Relaxed surfaces of ThHf2Fe9 (R3m)

Miller indices refer to the conventional cell with roughly a = 5.0 Å, c = 24.5 Å. A slab's termination, or an adsorbate's site, needn't be the most stable one. Unless it was free, the lattice is the bulk crystal's, which may come from another functional.

A (0001) slab (18 Fe, 4 Hf and 2 Th atoms, net moment 41.1 μB), relaxed in r2SCAN with the first 8 atoms held:
24
Lattice="4.9752 0 0 -2.4876 4.3086 0 0 0 30.4515" pbc="T T F"
Fe 2.488 1.436 13.231
Fe 0 0 13.907
Th 0 2.872 14.373
Fe 1.236 0.714 16.078
Fe 3.739 0.714 16.078
Fe 2.488 2.881 16.078
Hf 0 2.872 17.61
Fe 2.488 1.436 18.09
Fe 2.488 0.018 7.893
Fe 1.26 2.145 7.893
Fe 3.716 2.145 7.893
Hf 0 0 9.214
Fe 0 2.872 9.823
Hf 2.488 1.436 10.422
Fe 0 1.42 11.823
Fe -1.258 3.599 11.823
Fe 1.258 3.599 11.823
Hf 0 0 18.65
Fe 2.488 0.001 20.112
Fe 1.244 2.154 20.112
Fe 3.731 2.154 20.112
Fe 0 0 21.368
Fe 0 2.872 22.084
Th 2.488 1.436 22.707

A (01-15) slab (36 Fe, 8 Hf and 4 Th atoms, net moment 81.4 μB), relaxed in r2SCAN with the first 17 atoms held:
48
Lattice="4.9752 0 0 2.4876 10.9515 0 0 0 28.556" pbc="T T F"
Hf 2.488 3.072 12.074
Fe 2.488 5.881 12.627
Fe 1.251 0.5 12.7
Fe 3.724 0.5 12.7
Th 2.488 8.754 13.204
Fe 4.975 2.493 13.473
Fe 4.975 6.95 13.54
Fe 1.254 4.48 14.24
Fe 3.721 4.48 14.24
Fe 4.975 10.048 14.316
Hf 2.488 2 14.948
Fe 2.488 6.519 15.068
Hf 4.975 0.246 15.327
Fe 4.975 3.055 15.88
Fe 3.724 8.626 15.953
Fe 6.227 8.626 15.953
Th 4.975 5.929 16.457
Fe 2.488 5.032 7.951
Hf 2.488 7.944 8.732
Fe 4.975 1.409 8.799
Hf 4.975 5.959 8.87
Fe 1.229 3.427 9.465
Fe 3.746 3.427 9.465
Fe 4.975 8.63 9.488
Th 2.488 0.576 9.644
Fe 2.488 5.38 10.241
Fe 2.488 10.025 10.618
Fe 4.975 1.94 11.073
Fe 3.748 7.334 11.056
Fe 6.202 7.334 11.056
Hf 4.975 4.834 11.718
Fe 4.975 9.446 11.824
Fe 4.975 10.612 16.71
Fe 2.488 4.071 16.955
Fe 1.247 1.677 17.487
Fe 3.728 1.677 17.487
Fe 2.488 7.215 17.585
Hf 2.488 10.073 18.104
Fe 4.975 3.601 18.396
Hf 4.975 8.314 18.74
Fe 1.289 5.678 19.035
Fe 3.686 5.678 19.035
Fe 2.488 0.262 19.09
Fe 4.975 1.262 19.717
Th 2.488 3.069 19.935
Fe 2.488 7.809 19.938
Fe 3.662 9.972 20.609
Fe 6.288 9.972 20.609

A (10-17) slab (36 Fe, 8 Hf and 4 Th atoms, net moment 82.1 μB), relaxed in r2SCAN with the first 19 atoms held:
48
Lattice="4.9752 0 0 -2.4876 13.0169 0 0 0 26.4736" pbc="T T F"
Fe 2.488 4.534 11.223
Th 0 5.939 11.776
Fe -1.236 8.69 11.83
Fe 1.236 8.69 11.83
Fe 2.488 2.111 11.927
Hf 2.488 11.323 12.013
Fe 0 12.737 12.554
Hf 0 1.207 13.007
Fe 0 10.343 13.19
Fe 1.254 3.761 13.284
Fe 3.721 3.761 13.284
Fe 2.488 6.323 13.57
Fe 0 7.862 13.96
Th 2.488 9.267 14.513
Fe -1.251 12.017 14.567
Fe 1.251 12.017 14.567
Hf 2.488 1.634 14.75
Fe 0 5.439 14.664
Fe 0 3.048 15.291
Fe -1.173 10.302 7.907
Fe 1.173 10.302 7.907
Fe 0 12.695 8.376
Fe 0 1.044 8.552
Th 2.488 2.664 8.831
Hf 0 7.989 9.232
Fe 2.488 11.823 9.21
Fe 1.244 5.268 9.255
Fe 3.731 5.268 9.255
Fe 2.488 9.406 9.779
Fe 2.488 7.021 10.445
Hf 0 10.873 10.358
Fe 1.243 0.484 10.56
Fe 3.732 0.484 10.56
Fe 0 2.972 10.801
Hf 2.488 4.543 15.728
Fe 0 0.643 15.985
Fe -1.226 7.075 15.991
Fe 1.226 7.075 15.991
Fe 0 9.847 16.052
Fe 2.488 11.218 16.578
Fe 1.279 2.395 17.232
Fe 3.696 2.395 17.232
Fe 2.488 8.804 17.276
Th 0 12.566 17.404
Hf 0 4.967 17.523
Fe 2.488 6.413 17.971
Hf 0 8.104 18.139
Fe 2.488 4.057 18.52

A (01-18) slab (45 Fe, 10 Hf and 5 Th atoms, net moment 101.9 μB), relaxed in r2SCAN with the first 16 atoms held:
60
Lattice="4.9752 0 0 0 14.1556 0 0 0 28.2429" pbc="T T F"
Fe 0 0.235 12.843
Fe 2.488 10.833 12.838
Fe 2.488 3.842 12.923
Fe 0 7.341 12.883
Fe 0 11.664 13.972
Fe 1.254 9.099 14.086
Fe 3.721 9.099 14.086
Th 2.488 13.497 14.06
Fe 1.236 2.083 14.189
Fe 3.739 2.083 14.189
Hf 0 4.729 14.171
Hf 2.488 6.523 14.205
Fe 0 0.345 15.44
Fe 2.488 3.844 15.399
Fe 0 7.336 15.355
Fe 2.488 10.893 15.36
Fe 2.488 10.892 8
Fe 0 7.25 8.106
Th 2.488 6.246 8.753
Hf 0 11.639 9.111
Fe 1.312 1.966 9.201
Fe 3.663 1.966 9.201
Fe 1.236 9.088 9.179
Fe 3.739 9.088 9.179
Hf 2.488 13.538 9.154
Fe 0 4.876 9.592
Fe 0 0.097 10.189
Fe 2.488 3.821 10.357
Fe 0 7.342 10.44
Fe 2.488 10.836 10.361
Fe 2.488 0.906 11.416
Fe 1.235 12.612 11.536
Fe 3.74 12.612 11.536
Th 0 2.769 11.584
Hf 2.488 8.181 11.598
Fe 1.262 5.6 11.675
Fe 3.713 5.6 11.675
Hf 0 10.016 11.701
Th 0 9.912 16.539
Fe 1.249 5.604 16.621
Fe 3.726 5.604 16.621
Hf 2.488 1.228 16.672
Hf 0 3.007 16.657
Fe 2.488 8.026 16.7
Fe 1.244 12.723 16.706
Fe 3.731 12.723 16.706
Fe 0 0.342 17.94
Fe 2.488 3.83 17.891
Fe 2.488 10.961 17.94
Fe 0 7.23 17.971
Fe 0 4.681 18.711
Fe 1.29 9.124 19.019
Fe 3.686 9.124 19.019
Fe 1.221 2.157 19.099
Fe 3.754 2.157 19.099
Hf 0 11.765 19.168
Hf 2.488 13.661 19.163
Th 2.488 6.339 19.332
Fe 0 0.195 20.284
Fe 2.488 11.031 20.291
